Relaxed point defects in Zr5N6 (C2/m)

Each is one defect in a periodic cell, named by the atoms that it adds and removes. Nearby atoms may have rearranged, and its site needn't be the most stable one. Unless it was free, the lattice is the bulk crystal's, which may come from another functional.

One interstitial O atom (N36OZr30), relaxed in LDA with the lattice free:
67
Lattice="0 9.5781 0 6.4937 -4.789 5.199 3.6535 0 -10.3852" pbc="T T T"
N 4.517 1.676 -9.177
N 4.7 4.788 -9.17
N 4.517 7.899 -9.177
Zr 5.491 3.169 -7.801
Zr 5.491 6.407 -7.801
N 6.079 4.788 -6.585
N 3.602 -0.001 -6.451
N 6.5 -1.684 -6.45
N 6.5 1.682 -6.45
N 3.708 3.085 -6.447
N 3.708 6.491 -6.447
O 8.284 4.788 -6.171
Zr 4.601 -1.536 -5.197
Zr 7.373 -0.001 -5.205
Zr 4.601 1.534 -5.197
Zr 1.837 3.263 -5.211
Zr 7.368 3.267 -5.23
Zr 4.604 4.788 -5.172
Zr 1.837 6.313 -5.211
Zr 7.368 6.309 -5.23
N 8.244 -1.682 -3.985
N 2.725 1.674 -3.965
N 8.244 1.68 -3.985
N 5.492 3.119 -3.967
N 5.492 6.457 -3.967
N 2.725 7.902 -3.965
N 5.607 -0.001 -3.948
N 2.824 4.788 -3.949
N 8.418 4.788 -3.747
Zr 9.218 -3.196 -2.609
Zr 6.473 -1.605 -2.606
Zr 0.937 1.629 -2.632
Zr 6.473 1.603 -2.606
Zr 3.704 3.189 -2.609
Zr 9.218 3.194 -2.609
Zr 3.704 6.387 -2.609
Zr 0.937 7.947 -2.632
N 4.668 -1.669 -1.263
N 7.321 -0.001 -1.302
N 4.668 1.667 -1.263
N 1.943 3.136 -1.264
N 4.551 4.788 -1.263
N 1.943 6.44 -1.264
N 7.443 -3.121 -1.244
N 1.74 -0.001 -1.248
N 7.443 3.119 -1.244
Zr 2.784 -1.537 -0.038
Zr 5.55 -0.001 -0.042
Zr 2.784 1.534 -0.038
Zr 0.002 3.26 -0.005
Zr 5.575 3.254 -0.037
Zr 2.792 4.788 -0.019
Zr 8.326 4.788 -0.014
Zr 0.002 6.316 -0.005
Zr 5.575 6.322 -0.037
N 6.434 -1.667 1.208
N 3.793 -0.001 1.224
N 6.434 1.665 1.208
N 3.645 3.089 1.24
N 3.645 6.487 1.24
N 6.595 4.788 1.274
Zr 4.662 -1.591 2.56
Zr 4.662 1.589 2.56
N 5.765 -2.884 3.843
N 5.765 2.882 3.843
N 5.45 -0.001 3.917
Zr 6.429 4.788 5.136
